Relaxed surfaces of GaRu3 (P63/mmc)

Miller indices refer to the conventional cell with roughly a = 5.4 Å, c = 4.3 Å. A slab's termination, or an adsorbate's site, needn't be the most stable one. Unless it was free, the lattice is the bulk crystal's, which may come from another functional.

A (0001) slab (4 Ga and 12 Ru atoms, net moment 2.1 μB), relaxed in RPBE:
16
Lattice="5.4835 0 0 -2.7418 4.7489 0 0 0 20.9998" pbc="T T F"
Ga 2.742 1.583 6.993
Ru 0 1.563 7.315
Ru -1.388 3.967 7.315
Ru 1.388 3.967 7.315
Ru 1.422 0.821 9.411
Ru 4.061 0.821 9.411
Ru 2.742 3.107 9.411
Ga 0 3.166 9.368
Ru 0 1.642 11.589
Ga 2.742 1.583 11.632
Ru -1.32 3.928 11.589
Ru 1.32 3.928 11.589
Ru 1.354 0.782 13.685
Ru 4.13 0.782 13.685
Ru 2.742 3.186 13.685
Ga 0 3.166 14.007

A (0001) slab with CO added as an adsorbate (1 C, 4 Ga, 1 O and 12 Ru atoms), relaxed in RPBE with the first 8 atoms held:
18
Lattice="5.4835 0 0 -2.7418 4.7489 0 0 0 20.9998" pbc="T T F"
Ga 2.742 1.583 5.743
Ru 0 1.563 6.065
Ru -1.388 3.967 6.065
Ru 1.388 3.967 6.065
Ga 0 3.166 8.118
Ru 1.422 0.821 8.161
Ru 4.061 0.821 8.161
Ru 2.742 3.107 8.161
Ru 0.002 1.633 10.322
Ru -1.326 3.933 10.322
Ru 1.329 3.932 10.322
Ga 2.743 1.583 10.352
Ru 1.385 0.798 12.47
Ru 4.104 0.798 12.471
Ru 2.745 3.152 12.471
Ga 0.003 3.166 12.648
C 0.002 0 13.85
O 0.003 0.001 15.053

A (0001) slab with CO added as an adsorbate (1 C, 4 Ga, 1 O and 12 Ru atoms), relaxed in RPBE with the first 8 atoms held:
18
Lattice="5.4835 0 0 -2.7418 4.7489 0 0 0 20.9998" pbc="T T F"
Ga 2.742 1.583 5.743
Ru 0 1.563 6.065
Ru -1.388 3.967 6.065
Ru 1.388 3.967 6.065
Ga 0 3.166 8.118
Ru 1.422 0.821 8.161
Ru 4.061 0.821 8.161
Ru 2.742 3.107 8.161
Ru -0.002 1.701 10.31
Ru -1.343 3.982 10.32
Ru 1.342 3.981 10.319
Ga 2.741 1.661 10.423
Ru 1.321 0.639 12.386
Ru 4.165 0.638 12.386
Ga 0 3.082 12.715
Ru 2.741 2.986 12.815
C 2.739 2.679 14.65
O 2.737 2.501 15.802
